Relaxed structures: LaRhSi2

One point defect at a time was put into LaRhSi2: Rh-on-Si antisite (3-fold site); Si vacancy (6-fold site); La vacancy. The perfect cell has 32 atoms. Its lattice was held, and the atoms relaxed.

A neutral Rh-on-Si antisite (3-fold site) in LaRhSi2 (P21/m), 32-atom cell, relaxed in r2SCAN:
32
Lattice="-2.8355 0 -8.2084 9.0401 0 0.011 4.5201 -8.2569 0.0055" pbc="T T T"
Si 8.469 -7.262 -7.48
Si 3.953 -7.197 -7.496
Si -0.572 -3.059 -7.491
Si 3.953 -3.124 -7.496
La 1.638 -5.161 -6.634
La 6.35 -5.161 -6.576
La 1.717 -1.045 -6.577
La 6.237 -1.019 -6.572
Rh 8.362 -7.262 -4.97
Rh 3.868 -7.226 -5.046
Rh 3.868 -3.095 -5.046
Rh 8.362 -3.059 -4.97
Si 6.144 -7.229 -4.184
Si 10.683 -7.248 -4.191
Si 1.643 -3.073 -4.202
Si 6.144 -3.092 -4.184
Si 4.628 -5.161 -4.035
Si 9.101 -5.161 -4.021
Si 4.581 -1.052 -3.971
Si 0.061 -1.012 -3.976
Rh 2.392 -5.161 -3.424
Rh 6.9 -5.161 -3.183
Rh 6.878 -1.055 -3.141
Rh 2.358 -1.009 -3.146
La 4.37 -7.185 -1.634
La 9.05 -7.191 -1.6
La 4.37 -3.136 -1.634
La 9.05 -3.13 -1.6
Si 6.77 -5.161 -0.724
Si 6.758 -1.099 -0.681
Si 2.238 -0.966 -0.686
Rh 11.271 -5.161 -0.501

A neutral Rh-on-Si antisite (3-fold site) in LaRhSi2 (P21/m), 32-atom cell, relaxed in PBEsol:
32
Lattice="-2.8207 0 -8.1162 8.9806 0 0.0152 4.4903 -8.1967 0.0076" pbc="T T T"
Si 8.411 -7.201 -7.386
Si 3.924 -7.148 -7.406
Si 3.924 -3.098 -7.406
Si -0.57 -3.045 -7.401
La 1.629 -5.123 -6.561
La 6.292 -5.123 -6.505
La 1.698 -1.035 -6.504
La 6.188 -1.014 -6.497
Rh 3.837 -7.17 -4.986
Rh 3.837 -3.075 -4.986
Rh 8.306 -7.209 -4.918
Rh 8.306 -3.037 -4.918
Si 1.628 -3.05 -4.157
Si 6.103 -7.175 -4.138
Si 10.609 -7.196 -4.142
Si 6.103 -3.071 -4.138
Si 4.593 -5.123 -3.984
Si 9.037 -5.123 -3.969
Si 0.06 -1.004 -3.928
Si 4.55 -1.046 -3.92
Rh 2.372 -5.123 -3.353
Rh 6.85 -5.123 -3.138
Rh 2.344 -1.003 -3.108
Rh 6.834 -1.046 -3.101
La 4.352 -7.134 -1.607
La 8.99 -7.139 -1.575
La 4.352 -3.111 -1.607
La 8.99 -3.107 -1.575
Si 6.725 -5.123 -0.713
Si 6.711 -1.08 -0.672
Si 2.221 -0.969 -0.68
Rh 11.198 -5.123 -0.516

A neutral Si vacancy (6-fold site) in LaRhSi2 (P21/m), 32-atom cell, relaxed in r2SCAN:
31
Lattice="-2.8355 0 -8.2084 9.0401 0 0.011 4.5201 -8.2569 0.0055" pbc="T T T"
Si 3.942 -7.219 -7.516
Si -0.598 -3.114 -7.452
Si 3.942 -3.102 -7.516
Si 8.442 -7.207 -7.441
La 1.718 -5.161 -6.572
La 1.754 -1.052 -6.578
La 6.274 -1.013 -6.573
La 6.138 -5.161 -6.493
Rh 3.889 -7.345 -5.086
Rh 3.889 -2.976 -5.086
Rh 8.387 -7.238 -4.974
Rh 8.387 -3.083 -4.974
Si 6.131 -7.18 -4.187
Si 10.767 -7.196 -4.155
Si 1.727 -3.125 -4.166
Si 6.131 -3.141 -4.187
Si 9.077 -5.161 -4.018
Si 0.102 -1.047 -4.01
Si 4.622 -1.017 -4.005
Rh 6.91 -5.161 -3.22
Rh 6.914 -1.066 -3.199
Rh 2.394 -0.998 -3.204
Rh 2.172 -5.161 -3.079
La 4.428 -7.19 -1.66
La 4.428 -3.131 -1.66
La 8.998 -7.235 -1.597
La 8.998 -3.086 -1.597
Si 6.771 -5.161 -0.758
Si 2.241 -1.027 -0.738
Si 6.761 -1.037 -0.733
Si 11.28 -5.161 -0.646

A neutral Si vacancy (6-fold site) in LaRhSi2 (P21/m), 32-atom cell, relaxed in PBEsol:
31
Lattice="-2.8207 0 -8.1162 8.9806 0 0.0152 4.4903 -8.1967 0.0076" pbc="T T T"
Si 3.912 -7.165 -7.418
Si 8.388 -7.16 -7.356
Si -0.593 -3.086 -7.371
Si 3.912 -3.08 -7.418
La 1.697 -5.123 -6.505
La 1.738 -1.039 -6.502
La 6.229 -1.01 -6.494
La 6.098 -5.123 -6.429
Rh 3.853 -7.245 -5.009
Rh 3.853 -3.001 -5.009
Rh 8.325 -7.188 -4.913
Rh 8.325 -3.058 -4.913
Si 10.673 -7.15 -4.115
Si 6.081 -7.106 -4.136
Si 1.693 -3.096 -4.13
Si 6.081 -3.14 -4.136
Si 9.043 -5.123 -3.952
Si 0.083 -1.021 -3.968
Si 4.573 -1.028 -3.96
Rh 6.882 -5.123 -3.164
Rh 6.851 -1.06 -3.159
Rh 2.36 -0.989 -3.166
Rh 2.237 -5.123 -3.085
La 8.943 -7.186 -1.573
La 4.404 -7.136 -1.633
La 4.404 -3.11 -1.633
La 8.943 -3.059 -1.573
Si 6.728 -5.123 -0.739
Si 11.195 -5.123 -0.654
Si 2.228 -1.02 -0.725
Si 6.719 -1.029 -0.717

A neutral La vacancy in LaRhSi2 (P21/m), 32-atom cell, relaxed in r2SCAN:
31
Lattice="-2.8355 0 -8.2084 9.0401 0 0.011 4.5201 -8.2569 0.0055" pbc="T T T"
Si 3.913 -7.184 -7.464
Si 8.467 -7.211 -7.466
Si -0.573 -3.11 -7.477
Si 3.913 -3.138 -7.464
La 6.255 -5.161 -6.551
La 1.726 -1.026 -6.588
La 6.247 -1.038 -6.582
Rh 8.346 -7.253 -4.996
Rh 3.85 -7.225 -4.988
Rh 3.85 -3.096 -4.988
Rh 8.346 -3.068 -4.996
Si 10.657 -7.18 -4.274
Si 1.617 -3.141 -4.285
Si 6.144 -7.234 -4.159
Si 9.142 -5.161 -4.167
Si 6.144 -3.087 -4.159
Si 4.594 -5.161 -3.965
Si 0.052 -1.018 -3.986
Si 4.572 -1.047 -3.981
Rh 2.352 -5.161 -3.212
Rh 6.931 -5.161 -3.216
Rh 2.345 -1.063 -3.179
Rh 6.865 -1.001 -3.174
La 4.495 -7.186 -1.551
La 9 -7.216 -1.619
La 4.495 -3.135 -1.551
La 9 -3.105 -1.619
Si 6.814 -5.161 -0.712
Si 11.267 -5.161 -0.711
Si 2.266 -1.031 -0.698
Si 6.786 -1.033 -0.693

A neutral La vacancy in LaRhSi2 (P21/m), 32-atom cell, relaxed in PBEsol:
31
Lattice="-2.8207 0 -8.1162 8.9806 0 0.0152 4.4903 -8.1967 0.0076" pbc="T T T"
Si 8.406 -7.161 -7.377
Si 3.89 -7.138 -7.376
Si -0.575 -3.085 -7.393
Si 3.89 -3.108 -7.376
La 6.208 -5.123 -6.471
La 1.708 -1.015 -6.512
La 6.198 -1.034 -6.505
Rh 3.822 -7.172 -4.935
Rh 8.285 -7.202 -4.942
Rh 3.822 -3.073 -4.935
Rh 8.285 -3.044 -4.942
Si 10.583 -7.133 -4.225
Si 1.603 -3.112 -4.24
Si 6.1 -7.182 -4.109
Si 9.076 -5.123 -4.112
Si 6.1 -3.064 -4.109
Si 4.561 -5.123 -3.91
Si 0.049 -1.013 -3.935
Si 4.539 -1.036 -3.928
Rh 2.331 -5.123 -3.171
Rh 6.885 -5.123 -3.17
Rh 2.328 -1.059 -3.136
Rh 6.818 -0.99 -3.128
La 8.946 -7.164 -1.595
La 8.946 -3.082 -1.595
La 4.47 -7.137 -1.533
La 4.47 -3.109 -1.533
Si 6.774 -5.123 -0.708
Si 11.193 -5.123 -0.703
Si 2.25 -1.024 -0.689
Si 6.74 -1.025 -0.681
